Relaxed structures: P-3m1 MgI2(0001) on R-3m NaYS2(0001)

2 cells of MgI2(0001) on 2 of NaYS2(0001), with [11-20] along [11-20]; the film is strained by −4.7% and −4.7% in the plane and +2.6% along its normal. The learned potential PET-MAD placed the film on the substrate, for up to three pairs of terminations. DFT then relaxed up to 6 Å on each side of the interface, with the rest of the substrate held and the rest of the film rigid, and the same atoms of each slab alone.

The interface (12 I, 6 Mg, 6 Na, 12 S and 6 Y atoms), relaxed in r2SCAN+rVV10:
42
Lattice="-1.9793 3.4283 0 -5.9381 -3.4283 0 0 0 51.84" pbc="T T F"
Na -3.988 -0.017 6.571
S -1.995 -1.152 7.92
S -5.93 -1.136 7.981
Y -1.961 1.151 9.433
Y -3.981 -2.298 9.499
S -3.938 0.014 10.974
S -0.023 -0.012 10.976
Na -5.938 -1.143 12.751
Na -1.979 -1.143 12.751
S -3.959 -2.286 14.514
S -1.979 1.143 14.514
Y -3.959 0 16.029
Y 0 0 16.029
S -5.938 -1.143 17.544
S -1.979 -1.143 17.544
Na -3.959 -2.286 19.307
Na -1.979 1.143 19.307
S -5.925 -3.419 21.076
S -3.975 -0.008 21.082
Y -5.962 -1.155 22.611
Y -1.959 -1.13 22.575
S -3.961 -2.285 24.125
S -1.978 1.145 24.093
Na -3.938 0.014 25.458
I -5.959 -1.148 27.82
I -1.953 -1.122 27.854
Mg -3.972 -2.287 29.547
Mg -1.961 1.159 29.618
I -5.93 -3.417 31.334
I -3.963 0.004 31.299
I -5.941 -1.134 34.904
I -1.982 -1.134 34.904
Mg -3.962 -2.275 36.634
Mg -1.982 1.153 36.634
I -5.941 -3.419 38.362
I -3.962 0.01 38.362
I -5.946 -1.141 41.903
I -1.987 -1.141 41.903
Mg -3.968 -2.283 43.624
Mg -1.988 1.145 43.624
I -3.966 0.002 45.347
I -0.008 0.002 45.347

The strained slab of P-3m1 MgI2(0001) alone (12 I and 6 Mg atoms), relaxed in r2SCAN+rVV10:
18
Lattice="-1.9793 3.4283 0 -5.9381 -3.4283 0 0 0 30.72" pbc="T T F"
I -5.949 -1.135 6.645
I -1.993 -1.134 6.645
Mg -3.972 -2.276 8.371
Mg -1.991 1.155 8.371
I -3.969 0.012 10.091
I -0.013 0.01 10.096
I -5.949 -1.135 13.633
I -1.991 -1.135 13.633
Mg -3.97 -2.276 15.363
Mg -1.991 1.153 15.363
I -3.97 0.009 17.09
I -0.011 0.009 17.09
I -5.954 -1.142 20.631
I -1.996 -1.142 20.631
Mg -3.976 -2.284 22.353
Mg -1.997 1.144 22.353
I -3.975 0.001 24.075
I -0.016 0.001 24.075
